Relaxed structures: P63/mcm Zr5Ge3(10-10) on Fddd Ag2SO4(011)

1 cell of Zr5Ge3(10-10) on 1 of Ag2SO4(011), with [0001] along [100]; the film is strained by +3.2% and +0.4% in the plane and −0.9% along its normal. The learned potential PET-MAD placed the film on the substrate, for up to three pairs of terminations. DFT then relaxed up to 6 Å on each side of the interface, with the rest of the substrate held and the rest of the film rigid, and the same atoms of each slab alone.

The interface (20 Ag, 12 Ge, 40 O, 10 S and 20 Zr atoms), relaxed in r2SCAN+rVV10:
102
Lattice="5.7743 0 0 0 8.098 0 0 0 46.08" pbc="T T F"
O 3.51 0.457 6.979
O 3.679 4.506 6.977
Ag 1.54 1.268 7.348
Ag 5.655 5.317 7.342
O 5.27 1.856 7.919
O 1.922 5.903 7.927
S 4.416 0.644 8.122
S 2.78 4.694 8.125
O 1.896 3.509 8.281
O 5.301 7.558 8.272
O 3.641 0.815 9.392
O 3.562 4.867 9.391
Ag 5.603 3.493 9.647
Ag 1.594 7.54 9.647
Ag 2.846 2.67 10.644
Ag 4.365 6.719 10.644
O 0.85 1.332 10.939
O 0.593 5.382 10.939
O 4.93 2.666 12.015
O 2.288 6.715 12.015
S 0 1.453 12.153
S 1.444 5.502 12.153
O 4.93 0.24 12.291
O 2.288 4.29 12.291
O 0.844 1.578 13.367
O 0.6 5.627 13.367
Ag 2.887 0.299 13.587
Ag 4.331 4.348 13.587
Ag 1.444 3.473 14.674
Ag 0 7.522 14.674
O 3.487 2.194 14.894
O 3.731 6.243 14.894
O 5.175 3.531 15.97
O 2.043 7.58 15.97
S 4.331 2.318 16.108
S 2.887 6.367 16.108
O 5.175 1.106 16.246
O 2.043 5.155 16.246
O 3.487 2.443 17.322
O 3.731 6.492 17.322
Ag 1.444 1.164 17.542
Ag 0 5.213 17.542
Ag 4.331 0.289 18.63
Ag 2.887 4.338 18.63
O 0.844 3.059 18.85
O 0.6 7.108 18.85
O 2.288 0.347 19.926
O 4.93 4.396 19.926
S 0 3.184 20.064
S 1.444 7.233 20.064
O 4.93 1.971 20.202
O 2.288 6.02 20.202
O 0.841 3.286 21.293
O 0.594 7.354 21.291
Ag 2.962 2.218 21.487
Ag 4.371 6.127 21.529
Ag 1.884 5.015 22.403
Ag 0.515 1.141 22.613
O 3.917 0.58 23.028
O 5.508 5.187 23.588
O 3.534 3.786 23.663
O 2.642 6.77 23.774
O 5.659 2.803 24.163
S 4.869 4.039 24.245
S 3.416 7.952 24.195
O 2.482 0.719 25.007
O 4.544 7.545 25.071
Ag 1.951 3.124 25.252
Ag 1.669 5.811 25.65
O 4.725 4.416 25.753
Zr 1.881 0.959 27.122
Zr 4.944 6.9 27.12
Zr 0.492 3.913 27.608
Zr 3.391 3.925 27.579
Ge 4.837 1.461 27.935
Ge 2.022 6.418 28.082
Ge 1.95 2.38 29.564
Ge 4.841 5.499 29.556
Zr 0.519 7.984 29.921
Zr 3.422 8.006 29.918
Zr 4.854 2.91 30.484
Zr 1.948 4.962 30.5
Ge 4.859 0.8 32.24
Zr 1.971 1.877 32.241
Zr 4.857 6.014 32.239
Ge 1.973 7.091 32.24
Zr 4.859 2.926 33.987
Zr 1.969 4.964 33.988
Zr 0.527 7.992 34.549
Zr 3.414 7.996 34.551
Ge 1.973 2.357 34.937
Ge 4.861 5.532 34.935
Ge 4.863 1.474 36.484
Ge 1.976 6.415 36.484
Zr 0.527 3.945 36.812
Zr 3.414 3.945 36.813
Zr 1.972 0.892 37.425
Zr 4.856 6.998 37.424
Zr 4.855 2.153 39.091
Ge 1.971 2.966 39.124
Ge 4.861 4.926 39.126
Zr 1.966 5.736 39.09

The slab of Fddd Ag2SO4(011) alone (20 Ag, 40 O and 10 S atoms), relaxed in r2SCAN+rVV10:
70
Lattice="5.7743 0 0 0 8.098 0 0 0 32" pbc="T T F"
O 3.51 0.457 6.871
O 3.679 4.506 6.869
Ag 1.54 1.268 7.24
Ag 5.655 5.317 7.235
O 5.27 1.856 7.812
O 1.922 5.903 7.819
S 4.416 0.644 8.014
S 2.78 4.694 8.017
O 1.896 3.509 8.173
O 5.301 7.558 8.165
O 3.641 0.815 9.285
O 3.562 4.867 9.283
Ag 5.603 3.493 9.539
Ag 1.594 7.54 9.539
Ag 2.846 2.67 10.536
Ag 4.365 6.719 10.536
O 0.85 1.332 10.831
O 0.593 5.382 10.832
O 4.93 2.666 11.907
O 2.288 6.715 11.907
S 0 1.453 12.045
S 1.444 5.502 12.045
O 4.93 0.24 12.183
O 2.288 4.29 12.183
O 0.844 1.578 13.259
O 0.6 5.627 13.259
Ag 2.887 0.299 13.479
Ag 4.331 4.348 13.479
Ag 1.444 3.473 14.566
Ag 0 7.522 14.566
O 3.487 2.194 14.786
O 3.731 6.243 14.786
O 5.175 3.531 15.863
O 2.043 7.58 15.863
S 4.331 2.318 16.001
S 2.887 6.367 16.001
O 5.175 1.106 16.139
O 2.043 5.155 16.139
O 3.487 2.443 17.215
O 3.731 6.492 17.215
Ag 1.444 1.164 17.435
Ag 0 5.213 17.435
Ag 4.331 0.289 18.522
Ag 2.887 4.338 18.522
O 0.844 3.059 18.742
O 0.6 7.108 18.742
O 2.288 0.347 19.818
O 4.93 4.396 19.818
S 0 3.184 19.956
S 1.444 7.233 19.956
O 4.93 1.971 20.094
O 2.288 6.02 20.094
O 0.85 3.308 21.173
O 0.594 7.356 21.173
Ag 2.86 1.966 21.447
Ag 4.358 6.014 21.447
Ag 5.634 1.155 22.461
Ag 1.586 5.203 22.46
O 3.62 3.816 22.71
O 3.601 7.864 22.711
O 1.933 1.149 23.786
O 5.289 5.195 23.789
S 4.42 4.002 23.964
S 2.8 8.051 23.964
O 5.284 2.796 24.161
O 1.932 6.848 24.157
Ag 1.559 3.363 24.772
Ag 5.659 7.412 24.772
O 3.681 0.141 25.127
O 3.536 4.192 25.125

The strained slab of P63/mcm Zr5Ge3(10-10) alone (12 Ge and 20 Zr atoms), relaxed in r2SCAN+rVV10:
32
Lattice="5.7743 0 0 0 8.098 0 0 0 25.6" pbc="T T F"
Zr 1.95 1.063 6.872
Zr 4.837 6.855 6.871
Ge 4.837 1.486 7.261
Zr 0.506 3.959 7.334
Zr 3.394 3.959 7.333
Ge 1.95 6.434 7.262
Ge 1.951 2.417 9.237
Ge 4.837 5.501 9.236
Zr 0.507 8.008 9.482
Zr 3.394 8.007 9.482
Zr 4.837 2.868 10.043
Zr 1.951 5.049 10.043
Ge 4.838 0.813 11.855
Zr 1.95 1.889 11.855
Zr 4.836 6.027 11.854
Ge 1.952 7.104 11.855
Zr 4.838 2.939 13.601
Zr 1.948 4.977 13.603
Zr 0.505 8.005 14.164
Zr 3.393 8.009 14.166
Ge 4.84 5.545 14.55
Ge 1.952 2.369 14.552
Ge 4.842 1.487 16.099
Ge 1.955 6.428 16.099
Zr 0.505 3.958 16.427
Zr 3.393 3.958 16.428
Zr 1.951 0.905 17.04
Zr 4.835 7.011 17.038
Zr 4.834 2.166 18.706
Ge 1.95 2.979 18.739
Ge 4.84 4.939 18.74
Zr 1.945 5.749 18.705

The interface (20 Ag, 12 Ge, 40 O, 10 S and 20 Zr atoms), relaxed in r2SCAN+rVV10:
102
Lattice="5.7743 0 0 0 8.098 0 0 0 46.08" pbc="T T F"
O 3.51 0.457 6.853
O 3.679 4.506 6.851
Ag 1.54 1.268 7.222
Ag 5.655 5.317 7.217
O 5.27 1.856 7.793
O 1.922 5.903 7.801
S 4.416 0.644 7.996
S 2.78 4.694 7.999
O 5.301 7.558 8.146
O 1.896 3.509 8.155
O 3.641 0.815 9.266
O 3.562 4.867 9.265
Ag 5.603 3.493 9.521
Ag 1.594 7.54 9.521
Ag 2.846 2.67 10.518
Ag 4.365 6.719 10.518
O 0.85 1.332 10.813
O 0.593 5.382 10.813
O 4.93 2.666 11.889
O 2.288 6.715 11.889
S 0 1.453 12.027
S 1.444 5.502 12.027
O 4.93 0.24 12.165
O 2.288 4.29 12.165
O 0.844 1.578 13.241
O 0.6 5.627 13.241
Ag 2.887 0.299 13.461
Ag 4.331 4.348 13.461
Ag 1.444 3.473 14.548
Ag 0 7.522 14.548
O 3.487 2.194 14.768
O 3.731 6.243 14.768
O 5.175 3.531 15.844
O 2.043 7.58 15.844
S 4.331 2.318 15.982
S 2.887 6.367 15.982
O 5.175 1.106 16.12
O 2.043 5.155 16.12
O 3.487 2.443 17.197
O 3.731 6.492 17.197
Ag 1.444 1.164 17.416
Ag 0 5.213 17.416
Ag 4.331 0.289 18.504
Ag 2.887 4.338 18.504
O 0.844 3.059 18.724
O 0.6 7.108 18.724
O 2.288 0.347 19.8
O 4.93 4.396 19.8
S 0 3.184 19.938
S 1.444 7.233 19.938
O 4.93 1.971 20.076
O 2.288 6.02 20.076
O 0.575 7.339 21.133
Ag 2.94 2.246 21.173
O 0.837 3.307 21.156
Ag 4.253 6.26 21.426
Ag 5.398 1.202 22.485
Ag 1.698 5.168 22.502
O 1.926 1.146 22.965
O 3.498 3.697 23.007
O 5.204 5.348 23.467
O 3.904 8.05 23.713
S 2.467 0.197 23.94
O 1.73 7.014 23.915
S 4.549 4.097 23.954
O 5.539 3.037 24.178
O 2.261 0.809 25.309
O 3.883 4.424 25.267
Ag 5.654 6.837 25.362
Ag 0.549 3.03 26.556
Zr 1.616 0.446 27.282
Zr 4.178 4.852 27.307
Ge 1.382 5.781 27.405
Ge 4.485 7.645 27.449
Zr 4.44 1.668 29.078
Zr 1.554 3.709 29.137
Zr 0.079 6.722 29.733
Zr 2.961 6.717 29.657
Ge 1.545 1.093 30.024
Ge 4.404 4.255 30.032
Ge 4.397 0.218 31.581
Ge 1.54 5.148 31.604
Zr 0.085 2.677 31.965
Zr 2.974 2.673 31.972
Zr 4.415 5.71 32.535
Zr 1.529 7.75 32.537
Zr 4.414 0.701 34.282
Ge 1.53 1.778 34.284
Ge 4.415 3.585 34.283
Zr 1.528 4.661 34.284
Zr 4.41 5.69 36.02
Zr 1.525 7.769 36.018
Zr 0.083 2.681 36.643
Zr 2.97 2.684 36.644
Ge 4.415 0.168 36.92
Ge 1.529 5.195 36.922
Ge 1.533 1.096 38.655
Ge 4.42 4.269 38.661
Zr 0.082 6.735 38.856
Zr 2.974 6.733 38.859
Zr 4.414 1.595 39.275
Zr 1.526 3.767 39.274

The strained slab of P63/mcm Zr5Ge3(10-10) alone (12 Ge and 20 Zr atoms), relaxed in r2SCAN+rVV10:
32
Lattice="5.7743 0 0 0 8.098 0 0 0 25.6" pbc="T T F"
Ge 1.537 5.831 6.831
Ge 4.425 7.694 6.831
Zr 1.536 0.489 6.896
Zr 4.425 4.936 6.895
Zr 4.426 1.686 8.547
Zr 1.538 3.738 8.547
Zr 0.094 6.762 9.144
Zr 2.981 6.761 9.143
Ge 1.536 1.147 9.504
Ge 4.424 4.278 9.504
Ge 4.423 0.247 11.051
Ge 1.536 5.179 11.052
Zr 0.094 2.713 11.439
Zr 2.981 2.713 11.438
Zr 4.424 5.742 12
Zr 1.538 7.782 12.001
Zr 4.423 0.733 13.747
Ge 1.539 1.81 13.749
Ge 4.425 3.617 13.748
Zr 1.537 4.693 13.749
Zr 4.419 5.722 15.485
Zr 1.534 7.801 15.482
Zr 0.092 2.713 16.108
Zr 2.979 2.716 16.109
Ge 4.425 0.2 16.384
Ge 1.538 5.227 16.387
Ge 1.542 1.128 18.119
Ge 4.429 4.301 18.125
Zr 0.091 6.767 18.321
Zr 2.983 6.765 18.324
Zr 4.423 1.627 18.74
Zr 1.535 3.799 18.739

The interface (20 Ag, 12 Ge, 40 O, 10 S and 20 Zr atoms), relaxed in r2SCAN+rVV10:
102
Lattice="5.7743 0 0 0 8.098 0 0 0 46.08" pbc="T T F"
O 3.51 0.457 6.745
O 3.679 4.506 6.743
Ag 1.54 1.268 7.114
Ag 5.655 5.317 7.109
O 5.27 1.856 7.685
O 1.922 5.903 7.693
S 4.416 0.644 7.888
S 2.78 4.694 7.891
O 1.896 3.509 8.047
O 5.301 7.558 8.038
O 3.641 0.815 9.158
O 3.562 4.867 9.157
Ag 5.603 3.493 9.413
Ag 1.594 7.54 9.413
Ag 2.846 2.67 10.41
Ag 4.365 6.719 10.41
O 0.85 1.332 10.705
O 0.593 5.382 10.705
O 4.93 2.666 11.781
O 2.288 6.715 11.781
S 0 1.453 11.919
S 1.444 5.502 11.919
O 4.93 0.24 12.057
O 2.288 4.29 12.057
O 0.844 1.578 13.133
O 0.6 5.627 13.133
Ag 2.887 0.299 13.353
Ag 4.331 4.348 13.353
Ag 1.444 3.473 14.44
Ag 0 7.522 14.44
O 3.487 2.194 14.66
O 3.731 6.243 14.66
O 5.175 3.531 15.736
O 2.043 7.58 15.736
S 4.331 2.318 15.874
S 2.887 6.367 15.874
O 5.175 1.106 16.012
O 2.043 5.155 16.012
O 3.487 2.443 17.088
O 3.731 6.492 17.088
Ag 1.444 1.164 17.308
Ag 0 5.213 17.308
Ag 4.331 0.289 18.396
Ag 2.887 4.338 18.396
O 0.844 3.059 18.616
O 0.6 7.108 18.616
O 2.288 0.347 19.692
O 4.93 4.396 19.692
S 0 3.184 19.83
S 1.444 7.233 19.83
O 4.93 1.971 19.968
O 2.288 6.02 19.968
O 0.849 3.306 21.04
O 0.592 7.361 21.045
Ag 4.278 6.242 21.259
Ag 2.767 1.818 21.353
O 3.605 3.811 22.1
Ag 5.482 1.077 22.349
Ag 1.526 5.186 22.397
O 5.069 5.19 23.403
S 4.181 3.969 23.463
O 1.956 1.387 23.625
O 3.775 7.842 23.623
O 5.01 2.809 23.847
O 1.457 7.122 23.866
S 2.439 0.09 24.122
O 3.092 4.222 24.421
Ag 5.421 6.295 25.382
Ag 1.132 3.518 25.499
O 2.545 0.245 25.663
Ge 5.376 2.211 27.137
Ge 2.561 5.388 27.124
Zr 1.131 7.882 27.371
Zr 3.951 7.882 27.359
Zr 5.426 4.865 27.879
Zr 2.544 2.888 28.173
Ge 2.561 0.644 29.732
Ge 5.422 6.917 29.701
Zr 5.459 1.689 29.793
Zr 2.528 5.886 29.781
Zr 2.552 2.736 31.529
Zr 5.433 4.771 31.464
Zr 1.105 7.806 32.066
Zr 3.992 7.802 32.064
Ge 5.437 2.177 32.449
Ge 2.55 5.333 32.446
Ge 2.551 1.283 33.98
Ge 5.438 6.228 33.98
Zr 1.106 3.756 34.36
Zr 3.992 3.755 34.361
Zr 5.433 0.719 34.932
Zr 2.548 6.794 34.931
Zr 2.549 1.762 36.649
Ge 5.438 2.825 36.692
Ge 2.55 4.688 36.69
Zr 5.436 5.751 36.65
Zr 5.433 0.712 38.462
Zr 2.546 6.798 38.462
Zr 1.106 3.76 38.962
Zr 3.988 3.752 38.962
Ge 2.546 1.31 39.351
Ge 5.434 6.198 39.354

The strained slab of P63/mcm Zr5Ge3(10-10) alone (12 Ge and 20 Zr atoms), relaxed in r2SCAN+rVV10:
32
Lattice="5.7743 0 0 0 8.098 0 0 0 25.6" pbc="T T F"
Ge 5.37 2.122 6.658
Ge 2.482 5.343 6.657
Zr 1.039 7.78 7.052
Zr 3.924 7.784 7.053
Zr 2.478 2.729 7.536
Zr 5.367 4.734 7.546
Ge 2.479 0.632 9.326
Ge 5.368 6.834 9.326
Zr 5.367 1.637 9.362
Zr 2.481 5.828 9.362
Zr 2.481 2.715 11.101
Zr 5.368 4.748 11.099
Zr 1.036 7.782 11.653
Zr 3.923 7.778 11.651
Ge 5.367 2.153 12.036
Ge 2.481 5.309 12.033
Ge 2.482 1.259 13.566
Ge 5.369 6.204 13.567
Zr 1.037 3.732 13.947
Zr 3.923 3.731 13.948
Zr 5.364 0.695 14.519
Zr 2.479 6.77 14.518
Zr 2.48 1.738 16.236
Zr 5.367 5.727 16.237
Ge 5.369 2.801 16.279
Ge 2.481 4.664 16.277
Zr 5.363 0.688 18.049
Zr 2.477 6.774 18.049
Zr 1.037 3.737 18.549
Zr 3.919 3.728 18.549
Ge 2.477 1.286 18.938
Ge 5.365 6.174 18.941
